Relaxed structures from a DFT study of interstitial H near the interface of amorphous Al2O3 on amorphous InGaZn4O7

They can include metastable forms and reference structures, such as a clean host or a free molecule. Learned potentials proposed many of the starting structures, and made any amorphous part.

A periodic cell (Al52Ga11HIn11O155Zn44, charge -1), relaxed in HSE06:
274
Lattice="11 0 0 0 11 0 0 0 25.5228" pbc="T T T"
Zn 0.833 1.546 0.131
O 8.566 7.722 0.206
Al 10.555 4.634 0.373
Zn 2.26 6.998 0.362
Zn 5.071 8.762 0.399
Ga 6.594 0.475 0.487
Zn 10.515 7.855 0.458
In 7.409 5.824 0.64
O 7.035 9.714 0.565
O 3.167 8.901 0.73
H 6.044 4.611 1.115
Zn 8.776 2.077 1.423
O 3.076 5.614 1.364
O 5.942 7.341 1.408
O 4.074 1.842 1.482
O 10.653 1.502 1.778
O 6.872 1.25 2.106
O 10.916 4.491 2.135
O 0.958 7.559 2.128
In 7.76 8.405 2.115
In 5.904 3.173 2.347
O 8.055 3.584 2.331
Zn 4.538 6.472 2.374
Zn 1.456 5.645 2.545
O 8.385 6.424 2.524
Zn 2.471 8.893 2.586
Zn 10.797 10.81 2.654
Ga 3.198 1.002 2.847
O 9.621 9.277 2.928
O 1.787 10.696 2.953
Zn 0.401 2.765 3.153
O 4.918 4.883 3.395
Zn 10.674 7.732 3.608
O 3.864 7.909 3.617
O 2.295 2.439 3.718
In 9.012 4.786 3.665
O 7.053 9.555 3.665
O 4.446 0.032 3.795
Zn 6.378 0.592 3.86
O 5.609 2.515 4.395
O 2.035 5.47 4.444
Zn 5.359 8.923 4.436
In 3.508 3.842 4.639
Ga 8.742 10 4.579
O 10.351 0.159 4.699
O 10.334 3.362 4.749
Zn 5.829 5.728 4.879
O 10.042 6.323 4.945
O 1.044 8.453 4.916
Zn 1.177 10.434 4.967
Zn 2.703 7.309 5.079
O 7.763 0.405 5.363
O 7.666 5.031 5.352
O 6.42 7.386 5.592
Zn 4.291 0.497 5.671
In 0.466 4.851 5.728
O 9.027 8.63 5.792
Zn 9.489 1.566 5.888
Ga 8.203 6.868 5.908
O 4.695 4.623 6.116
O 2.438 0.217 6.204
In 6.498 3.229 6.201
O 5.115 9.76 6.174
In 10.847 8.011 6.619
O 1.865 3.581 6.682
O 3.309 7.722 6.862
Zn 6.668 10.816 6.89
O 5.402 1.453 7.018
Zn 1.549 1.663 7.028
O 8.229 2.437 7.152
Zn 5.382 8.155 7.239
O 0.605 6.184 7.402
Zn 2.816 9.594 7.428
O 10.735 1.459 7.594
O 8.78 6.91 7.741
O 0.841 9.373 7.719
Zn 4.722 5.121 7.988
O 6.295 4.043 8.219
Zn 2.365 6.818 8.258
O 6.788 9.648 8.436
Zn 9.726 2.86 8.538
Ga 2.01 3.837 8.532
O 5.635 6.765 8.549
Zn 4.265 1.187 8.569
Zn 0.077 10.845 8.666
Zn 7.026 2.359 8.805
Zn 7.344 5.641 8.831
O 2.59 2.123 8.913
Zn 10.279 5.74 8.932
O 3.874 10.304 8.927
O 3.147 5.126 9.127
In 8.361 8.524 9.125
O 8.826 4.48 9.349
O 0.428 4.026 9.415
O 9.519 10.144 9.708
O 5.706 1.421 9.938
O 2.447 7.698 9.921
O 8.588 2.056 10.093
Zn 5.72 10.249 10.086
O 10.491 7.12 10.275
O 1.196 10.992 10.287
O 7.566 7.115 10.414
Zn 5.552 7.293 10.407
In 2.867 9.624 10.681
Ga 8.577 0.383 10.833
In 2.171 1.713 10.998
Ga 8.439 3.699 11.106
Ga 1.121 7.269 11.078
Zn 3.482 5.133 11.227
O 4.785 8.861 11.251
Ga 5.422 2.488 11.397
O 6.625 3.908 11.371
Zn 0.411 4.418 11.38
Zn 10.803 9.994 11.401
O 7.181 10.41 11.379
O 3.725 3.206 11.519
Zn 9.009 6.969 11.721
O 3.509 0.328 11.812
O 9.606 4.951 11.859
O 4.959 6.16 11.955
O 1.206 8.827 12.04
O 1.714 5.777 12.076
O 9.799 0.435 12.186
O 0.731 2.674 12.155
O 9.401 8.663 12.651
Zn 6.48 5.315 12.791
O 8.467 2.657 12.912
Zn 4.727 7.867 12.985
Zn 7.736 9.59 13.034
O 5.64 1.647 13.138
Ga 10.192 1.992 13.121
Al 4.126 0.558 13.415
O 7.999 6.255 13.634
Zn 0.017 8.6 13.685
Zn 9.672 5.317 13.811
O 3.006 7.566 13.897
Al 2.006 6.101 14.044
Ga 7.113 2.439 14.129
Zn 4.301 3.277 14.075
O 6.33 8.338 14.116
Zn 1.555 2.727 14.16
O 2.726 4.46 14.247
O 3.178 1.69 14.258
O 6.17 4.081 14.347
O 0.224 6.705 14.252
O 4.22 10.017 14.339
O 0.18 1.287 14.44
O 10.565 3.781 14.4
O 7.204 10.638 14.626
O 1.223 9.666 14.812
Al 2.84 8.966 14.947
Al 7.557 7.336 14.988
Al 5.771 9.78 15.268
Al 0.352 0.022 15.554
O 7.763 1.894 15.788
O 9.01 7.871 15.867
Al 8.101 0.19 16.002
O 4.341 5.721 16.012
O 1.828 6.051 15.995
O 9.702 10.459 15.976
Al 10.762 3.812 16.12
Al 2.962 4.456 16.146
Al 5.875 4.79 16.065
Al 0.196 6.75 16.08
O 4.57 3.257 16.179
O 1.493 3.269 16.267
O 6.832 6.377 16.25
O 5.324 0.184 16.565
O 10.092 5.46 16.592
O 3.152 8.503 16.602
O 6.294 8.897 16.71
O 7.363 4.162 16.968
Al 9.719 9 16.983
O 0.934 0.523 17.051
Al 4.822 1.792 17.141
O 0.326 8.248 17.068
O 9.828 2.897 17.218
Al 3.464 6.532 17.394
Al 1.617 1.995 17.533
Al 7.933 2.562 17.536
Al 8.498 5.401 17.514
O 7.714 10.975 17.734
Al 6.393 7.471 17.813
O 3.029 4.775 17.909
Al 1.909 8.758 17.861
O 3.272 1.522 17.968
Al 6.047 10.248 17.994
O 6.145 2.343 18.244
O 4.982 6.586 18.433
O 7.742 6.6 18.585
O 2.365 7.254 18.595
O 9.486 9.438 18.689
O 1.058 2.955 18.902
O 2.195 10.105 18.942
O 8.789 1.882 19.053
Al 10.168 3.088 19.062
O 9.117 4.571 19.052
O 6 8.822 19.093
Al 8.917 0.129 19.239
O 5.07 0.119 19.346
Al 3.316 0.401 19.363
Al 2.462 4.231 19.449
Al 5.654 3.077 19.765
O 3.84 3.102 20.024
O 6.406 4.664 20.044
O 1.08 5.326 20.019
Al 8.166 5.614 20.143
Al 5.159 5.918 20.064
Al 10.012 8.508 20.083
O 0.734 8.455 20.214
O 10.679 0.257 20.306
Al 2.012 6.986 20.304
O 3.503 5.605 20.547
O 9.343 6.98 20.452
Al 5.05 8.618 20.567
Al 1.207 10.188 20.559
O 7.737 10.832 20.555
Al 6.083 0.342 20.898
O 10.457 3.065 20.89
O 3.322 8.316 20.93
O 2.508 0.457 20.97
O 5.694 2.022 21.185
O 5.861 7.123 21.18
Al 0.532 4.37 21.354
Al 10.673 1.478 21.648
O 9.461 9.154 21.644
O 5.303 9.958 21.664
Al 3.961 2.675 21.799
O 2.156 3.756 21.972
O 8.406 5.496 22
O 1.815 6.645 22.097
Al 9.034 7.261 22.184
Al 8.405 10.484 22.219
Al 3.241 5.356 22.432
O 9.196 1.111 22.513
O 4.652 4.16 22.536
O 0.921 10.101 22.478
Al 2.99 8.064 22.701
Al 2.236 0.417 22.892
O 0.918 1.744 22.895
O 10.824 4.77 22.945
O 6.829 0.283 22.97
O 3.751 1.437 23.076
O 4.187 6.81 23.101
Al 5.959 7.103 23.094
O 7.647 7.763 23.093
O 7.568 3.33 23.329
O 10.444 7.474 23.257
Al 8.944 4.548 23.356
Al 10.598 9.285 23.44
O 3.351 9.753 23.404
Al 5.137 10.348 23.423
Al 7.886 1.62 23.568
Al 0.836 6.368 23.645
Al 5.936 4.05 23.747
Al 1.364 3.392 23.751
O 8.936 9.901 23.886
O 2.249 5.092 24.018
O 5.797 8.757 24.099
O 6.352 5.695 24.196
O 1.951 7.843 24.183
Al 7.708 8.821 24.576
O 2.17 0.334 24.904
Al 2.119 9.552 24.91
O 5.053 0.263 25.018
O 5.075 3.146 24.979
O 0.013 3.213 25
Al 3.878 1.672 25.072
O 2.46 2.769 25.058
O 8.974 4.875 25.109
O 0.296 9.444 25.141
O 7.997 1.435 25.279
O 0.352 6.137 25.422
Zn 3.499 4.336 25.509

A periodic cell (Al52Ga11HIn11O155Zn44, net moment 1 μB), relaxed in HSE06:
274
Lattice="11 0 0 0 11 0 0 0 25.5228" pbc="T T T"
Zn 3.171 4.399 0.12
Zn 0.567 1.333 0.226
O 8.568 7.753 0.153
Al 10.688 4.583 0.317
Zn 10.511 7.923 0.425
Zn 5.077 8.606 0.356
Ga 6.627 0.467 0.514
Zn 2.18 7.09 0.451
In 7.602 5.819 0.634
O 7.028 9.717 0.565
O 3.201 8.887 0.762
O 2.981 5.663 1.441
O 5.998 7.181 1.392
Zn 8.617 2.252 1.491
O 3.98 1.922 1.654
O 10.417 1.532 1.819
O 6.875 1.318 2.12
O 7.706 3.952 2.05
O 10.864 4.471 2.095
O 0.878 7.625 2.086
In 7.746 8.428 2.116
In 5.712 3.137 2.442
Zn 4.489 6.511 2.418
O 8.621 6.541 2.494
Zn 1.315 5.713 2.61
Zn 2.401 8.954 2.643
Zn 10.757 10.88 2.835
O 1.702 10.734 2.894
Ga 3.059 0.997 3.021
O 9.536 9.345 2.954
Zn 0.316 2.791 3.163
O 4.827 4.843 3.349
In 8.899 4.816 3.637
Zn 10.524 7.725 3.571
O 3.795 7.915 3.622
O 6.96 9.554 3.646
O 4.402 0.032 3.802
O 2.176 2.477 3.763
Zn 6.34 0.578 3.879
O 5.603 2.468 4.439
O 1.905 5.503 4.473
Zn 5.283 8.931 4.468
Ga 8.655 9.993 4.608
O 10.173 3.384 4.683
In 3.33 3.895 4.748
O 10.282 0.156 4.79
Zn 5.731 5.716 4.877
O 0.923 8.409 4.874
O 9.929 6.324 4.998
Zn 2.598 7.337 5.095
O 7.561 5.02 5.291
O 7.69 0.397 5.379
Zn 0.946 10.327 5.4
O 6.341 7.379 5.574
Zn 4.294 0.548 5.687
In 0.327 4.834 5.764
O 8.927 8.635 5.815
Zn 9.425 1.566 5.927
Ga 8.121 6.866 5.916
O 4.645 4.631 6.12
O 2.449 0.272 6.199
In 6.468 3.228 6.224
O 5.051 9.772 6.204
In 10.741 7.94 6.624
O 1.837 3.615 6.662
O 3.266 7.744 6.855
Zn 6.626 10.812 6.928
O 5.397 1.462 7.055
Zn 1.548 1.688 7.054
O 8.204 2.454 7.17
Zn 5.363 8.159 7.257
O 0.565 6.179 7.436
O 0.761 9.532 7.422
Zn 2.871 9.628 7.408
O 10.725 1.487 7.592
O 8.733 6.902 7.739
Zn 4.698 5.126 8.004
O 6.265 4.047 8.227
Zn 2.345 6.811 8.243
O 6.747 9.618 8.443
Zn 9.717 2.873 8.55
Ga 1.983 3.864 8.533
Zn 4.249 1.206 8.593
O 5.609 6.765 8.556
Zn 0.054 10.85 8.648
Zn 7.01 2.365 8.825
O 2.574 2.15 8.91
Zn 7.32 5.638 8.854
O 3.855 10.324 8.944
Zn 10.254 5.73 8.97
O 3.124 5.144 9.141
In 8.335 8.519 9.142
O 0.411 4.023 9.43
O 8.801 4.477 9.363
O 9.518 10.134 9.691
O 2.355 7.763 9.861
O 5.697 1.41 9.956
O 8.582 2.05 10.092
Zn 5.705 10.248 10.097
O 10.462 7.139 10.281
O 1.179 10.979 10.259
O 7.548 7.105 10.43
Zn 5.541 7.29 10.414
In 2.855 9.628 10.696
Ga 8.58 0.377 10.824
In 2.152 1.706 10.984
Ga 8.438 3.688 11.118
Ga 1.101 7.275 11.074
Zn 3.481 5.115 11.241
O 4.766 8.854 11.254
Ga 5.416 2.482 11.408
O 6.62 3.897 11.376
Zn 0.416 4.412 11.394
Zn 10.795 9.977 11.398
O 7.194 10.381 11.36
O 3.717 3.192 11.53
Zn 8.996 6.967 11.736
O 3.476 0.328 11.834
O 9.611 4.944 11.858
O 4.954 6.151 11.958
O 1.716 5.784 12.064
O 1.206 8.825 12.055
O 9.798 0.426 12.181
O 0.735 2.665 12.164
O 9.415 8.659 12.664
Zn 6.481 5.31 12.784
O 8.473 2.643 12.903
Zn 4.736 7.859 12.985
Zn 7.756 9.592 13.026
O 5.635 1.637 13.146
Ga 10.197 1.976 13.123
Al 4.116 0.551 13.429
O 8.006 6.246 13.625
Zn 0.033 8.596 13.7
Zn 9.675 5.298 13.804
O 3.013 7.551 13.888
Al 2.014 6.089 14.031
Ga 7.121 2.43 14.118
Zn 4.311 3.271 14.066
O 6.344 8.335 14.11
Zn 1.569 2.71 14.152
O 2.733 4.449 14.237
O 0.234 6.687 14.245
O 3.19 1.679 14.302
O 6.191 4.074 14.343
O 4.231 10.002 14.344
O 0.196 1.267 14.435
O 10.557 3.758 14.4
O 7.221 10.643 14.614
Al 2.862 8.939 14.947
O 1.246 9.649 14.853
Al 7.571 7.326 14.976
Al 5.795 9.77 15.249
Al 0.372 0.02 15.569
O 7.799 1.893 15.774
O 9.03 7.845 15.856
Al 8.129 0.187 15.985
O 4.356 5.707 16.004
O 1.839 6.03 15.998
O 9.72 10.437 15.969
Al 10.769 3.796 16.114
Al 2.974 4.451 16.14
Al 5.898 4.784 16.054
Al 0.204 6.721 16.064
O 4.595 3.26 16.163
O 6.83 6.379 16.24
O 1.5 3.277 16.266
O 5.335 0.174 16.553
O 10.109 5.439 16.595
O 3.187 8.43 16.591
O 6.345 8.904 16.699
O 7.395 4.165 16.979
Al 9.732 8.976 16.969
O 0.904 0.558 17.074
Al 4.843 1.793 17.104
O 0.332 8.203 17.07
O 9.851 2.893 17.242
Al 3.503 6.511 17.388
Al 1.622 2.018 17.529
Al 7.964 2.549 17.518
Al 8.539 5.387 17.529
O 7.735 0.004 17.727
Al 6.418 7.466 17.791
Al 1.923 8.666 17.822
O 3.287 1.539 17.932
O 3.073 4.748 17.919
Al 6.077 10.247 17.967
O 6.171 2.341 18.204
O 5.016 6.578 18.429
O 7.774 6.607 18.573
O 2.415 7.211 18.616
O 9.485 9.437 18.67
O 2.212 10.045 18.836
O 1.094 2.958 18.924
O 8.791 1.901 19.076
Al 10.192 3.084 19.086
O 9.163 4.585 19.09
O 5.996 8.83 19.079
Al 8.935 0.141 19.224
Al 3.325 0.347 19.238
O 5.082 0.129 19.313
Al 2.511 4.204 19.462
Al 5.735 3.107 19.71
O 3.937 3.12 20.064
O 6.447 4.699 20.054
O 1.14 5.307 20.056
Al 8.183 5.639 20.141
Al 5.19 5.944 20.064
Al 10.009 8.513 20.061
O 0.733 8.421 20.152
O 10.677 0.251 20.254
Al 2.032 6.974 20.321
Al 1.185 10.153 20.415
O 9.339 7.005 20.462
O 3.566 5.597 20.613
Al 5.046 8.65 20.56
O 7.759 10.821 20.553
Al 6.101 0.348 20.837
O 2.454 0.429 20.785
O 10.523 3.029 20.93
O 3.318 8.346 20.966
O 5.872 2.065 21.132
O 5.856 7.163 21.185
Al 0.584 4.351 21.387
Al 10.747 1.425 21.646
O 9.516 9.187 21.646
O 5.305 9.995 21.651
Al 4.205 2.635 21.803
O 2.211 3.745 21.997
O 8.376 5.566 22.02
O 1.838 6.655 22.123
Al 9.032 7.307 22.185
Al 8.407 10.485 22.218
O 0.946 10.091 22.358
O 9.258 1.11 22.529
Al 3.286 5.351 22.47
Al 2.349 0.324 22.579
O 4.715 4.103 22.723
Al 2.978 8.073 22.735
O 3.944 1.17 22.78
O 1.069 1.636 22.904
O 10.816 4.797 22.932
O 6.846 0.322 22.986
O 7.633 7.92 23.015
O 4.207 6.829 23.142
Al 5.965 7.226 23.076
O 7.628 3.373 23.252
Al 9.017 4.569 23.284
O 10.444 7.497 23.265
Al 10.62 9.315 23.366
Al 5.074 10.561 23.373
Al 7.909 1.656 23.515
O 3.266 9.844 23.456
Al 0.838 6.373 23.648
Al 1.641 3.253 23.711
Al 6.109 4.221 23.781
O 8.962 9.95 23.892
O 2.24 5.088 24.025
O 5.755 8.867 24.081
O 6.477 5.86 24.215
O 1.95 7.872 24.218
Al 7.704 8.884 24.548
O 3.082 2.805 24.714
Al 2.132 9.601 24.976
O 5.049 0.389 25.071
O 0.462 3.175 25.106
O 9.085 4.714 25.072
O 0.311 9.552 25.07
O 7.895 1.586 25.264
O 2.199 0.378 25.39
O 5.872 3.506 25.431
O 0.347 6.155 25.412
Al 3.657 1.386 25.511
H 6.647 2.914 25.481
